Relaxed surfaces of SiS2Cu2NaF3 (P-4)

Miller indices refer to the conventional cell with roughly a = 6.2 Å, c = 9.3 Å. A slab's termination, or an adsorbate's site, needn't be the most stable one. Unless it was free, the lattice is the bulk crystal's, which may come from another functional.

A (001) slab (8 Cu, 12 F, 4 Na, 8 S and 4 Si atoms), relaxed in r2SCAN with the first 17 atoms held:
36
Lattice="6.0819 0 0 0 6.0819 0 0 0 31.3328" pbc="T T F"
S 4.811 1.213 12.357
S 1.271 4.869 12.357
Si 0 0 13.607
Cu 1.256 3.034 13.553
Cu 4.826 3.048 13.553
Cu 3.048 1.256 13.661
Cu 3.034 4.826 13.661
S 1.213 1.271 14.857
S 4.869 4.811 14.857
F 3.041 3.041 16.476
Na 0 3.041 17.476
F 4.253 1.827 18.126
Si 3.041 3.041 18.14
F 1.829 4.255 18.126
F 1.827 1.829 18.154
F 4.255 4.253 18.154
Na 3.041 0 18.803
F 3.041 3.041 7.402
Na 0 3.041 8.548
Si 3.041 3.041 9.045
F 1.824 1.822 9.07
F 4.255 1.824 9.057
F 1.827 4.258 9.057
F 4.258 4.26 9.07
Na 3.041 0 9.709
F 3.041 3.041 10.714
F 3.041 3.041 19.804
S 4.836 1.223 21.419
S 1.246 4.859 21.419
Cu 1.252 3.036 22.628
Cu 4.829 3.046 22.628
Si 0 0 22.69
Cu 3.04 1.251 22.672
Cu 3.042 4.831 22.672
S 1.243 1.271 23.923
S 4.839 4.811 23.923

A (100) slab (16 Cu, 24 F, 8 Na, 16 S and 8 Si atoms), relaxed in r2SCAN with the first 24 atoms held:
72
Lattice="6.0819 0 0 0 18.1311 0 0 0 26.9839" pbc="T T F"
F 1.827 4.519 11.663
F 4.253 4.547 11.665
F 1.827 13.584 11.663
F 4.253 13.612 11.665
S 1.213 7.815 12.221
Cu 3.048 9.012 12.236
S 1.213 16.881 12.221
Cu 3.048 18.077 12.236
S 4.811 1.25 12.279
S 4.811 10.316 12.279
Si 0 0 13.492
Na 3.041 3.87 13.492
Si 0 9.066 13.492
Na 3.041 12.935 13.492
S 1.271 1.25 14.705
Cu 3.034 9.012 14.748
S 1.271 10.316 14.705
Cu 3.034 18.077 14.748
S 4.869 7.815 14.763
S 4.869 16.881 14.763
F 1.829 4.547 15.318
F 4.255 4.519 15.321
F 1.829 13.612 15.318
F 4.255 13.584 15.321
S 1.983 0.375 8.242
Si 5.897 0.504 8.24
Na 3.524 2.669 8.284
S 5.081 8.889 8.285
S 0.799 10.213 8.638
Cu 2.964 9.592 8.699
S 5.373 16.639 8.854
Cu 3.188 16.851 9.052
F 1.857 4.515 9.245
F 4.295 4.522 9.264
F 1.823 13.56 9.265
F 4.248 13.556 9.272
Cu 1.317 17.888 10.271
F 3.058 6.216 10.438
Cu 1.22 9.113 10.441
Cu 4.767 9.307 10.355
Na 6.079 13.048 10.384
Si 3.033 13.565 10.415
F 3.012 15.275 10.425
F 3.063 2.871 10.45
Si 3.045 4.564 10.455
Na 0.021 5.247 10.483
F 3.029 11.884 10.496
Cu 4.93 18.087 10.497
Cu 4.862 0.048 16.542
F 3.053 2.818 16.488
Cu 1.152 9.022 16.487
F 3.019 11.937 16.533
Si 3.037 13.63 16.529
Na 6.061 14.312 16.501
F 3.024 15.282 16.545
Cu 1.315 0.242 16.629
Na 0.003 3.982 16.6
Si 3.049 4.5 16.568
F 3.07 6.209 16.559
Cu 4.765 8.823 16.713
F 1.834 4.491 17.712
F 4.259 4.494 17.718
F 1.787 13.588 17.72
F 4.225 13.581 17.738
Cu 2.894 7.785 17.932
S 0.709 7.573 18.129
Cu 3.117 0.527 18.285
S 5.283 1.148 18.346
S 4.099 9.441 18.742
Si 0.185 9.57 18.744
Na 2.558 11.734 18.7
S 1.001 17.954 18.699

A (102) slab (12 Cu, 18 F, 6 Na, 12 S and 6 Si atoms), relaxed in r2SCAN with the first 20 atoms held:
54
Lattice="6.0819 0 0 0 15.1705 0 0 0 25.518" pbc="T T F"
S 4.811 7.137 10.839
F 3.041 9.57 11.044
Cu 3.034 4.378 11.269
F 4.255 11.528 11.643
F 1.829 11.546 11.664
S 1.271 5.192 12.289
S 1.213 0.813 12.434
Cu 1.256 3.006 12.426
Cu 4.826 3.017 12.418
Si 3.041 10.564 12.379
Na 0 10.961 12.911
F 1.827 9.584 13.092
F 4.253 9.599 13.116
Cu 3.048 1.515 13.402
Na 3.041 7.73 13.664
F 3.041 11.559 13.713
S 4.869 13.945 13.953
Si 0 0.541 14.196
S 4.811 2.261 14.474
F 3.041 4.693 14.679
F 2.06 0.436 7.613
S 0.637 9.439 7.809
Cu 1.219 7.381 8.116
Na 6.029 0.422 8.489
F 4.072 1.463 8.511
F 3.845 14.275 8.647
S 1.367 5.354 8.834
Si 2.866 0.461 9.07
Cu 5.543 8.537 9.373
Cu 1.935 9.378 9.463
F 1.906 1.724 9.617
Cu 3.034 6.51 9.72
F 1.662 14.504 9.665
S 4.87 3.645 10.343
Si 0.023 5.4 10.523
Na 3.199 13.178 10.501
F 3.62 0.344 10.629
Cu 3 14.701 14.831
F 1.651 6.622 15.131
F 4.04 6.741 15.423
S 1.259 0.257 15.976
Si 2.8 5.722 16.005
Cu 1.399 13.246 16.123
Cu 4.739 13.335 16.055
Na 2.777 2.863 16.244
S 1.099 11.095 16.152
Na 5.907 6.11 16.443
F 1.545 4.648 16.536
F 3.963 4.794 16.858
Cu 3.017 11.483 17.179
F 2.53 6.668 17.327
Si 5.431 11.116 17.312
S 4.269 9.488 17.415
S 4.619 12.859 18.171

A (101) slab (12 Cu, 18 F, 6 Na, 12 S and 6 Si atoms), relaxed in r2SCAN with the first 21 atoms held:
54
Lattice="6.0819 0 0 0 10.9167 0 0 0 29.9608" pbc="T T F"
Na 3.041 10.742 12.056
Cu 4.826 5.883 12.45
Cu 1.256 5.875 12.461
S 1.213 3.81 13.198
Cu 3.048 4.795 13.878
F 1.829 10.286 13.95
F 4.255 10.262 13.936
F 3.041 8.216 14.023
S 4.811 5.854 14.639
Si 0 4.14 14.95
Si 3.041 9.598 14.95
S 4.869 2.393 15.309
Na 0 10.149 15.32
F 3.041 0.064 15.877
F 1.827 8.911 15.949
Cu 3.034 3.396 15.963
F 4.253 8.933 15.967
S 1.271 4.502 16.654
Na 3.041 7.353 17.106
Cu 1.256 2.487 17.511
Cu 4.826 2.494 17.5
S 1.098 7.851 8.239
F 2.534 2.707 8.6
Cu 0.702 9.955 8.805
F 0.868 0.978 8.948
Cu 2.916 8.681 9.08
Na 4.703 2.566 9.395
F 3.151 0.818 9.865
Si 1.907 1.99 9.972
Si 5.996 7.705 10.034
S 4.719 9.396 10.032
F 0.65 3.08 10.062
S 4.816 5.882 10.264
F 2.94 2.923 10.936
Cu 3.017 6.953 10.927
F 1.329 1.14 11.309
S 1.215 7.905 11.754
S 1.208 0.414 18.238
Cu 3.08 1.346 18.825
F 0.946 6.928 19.238
F 2.472 5.04 19.419
F 3.298 7.283 19.432
S 4.799 2.403 19.705
Si 0.032 0.691 20.008
Si 2.127 6.422 20.302
S 4.948 9.854 20.383
Na 5.214 6.824 20.532
Cu 3.145 10.899 21.022
Na 2.394 3.6 21.102
F 0.965 5.546 21.198
F 1.791 7.801 21.3
Cu 1.013 9.646 21.313
F 3.321 5.95 21.425
S 1.323 0.953 21.753
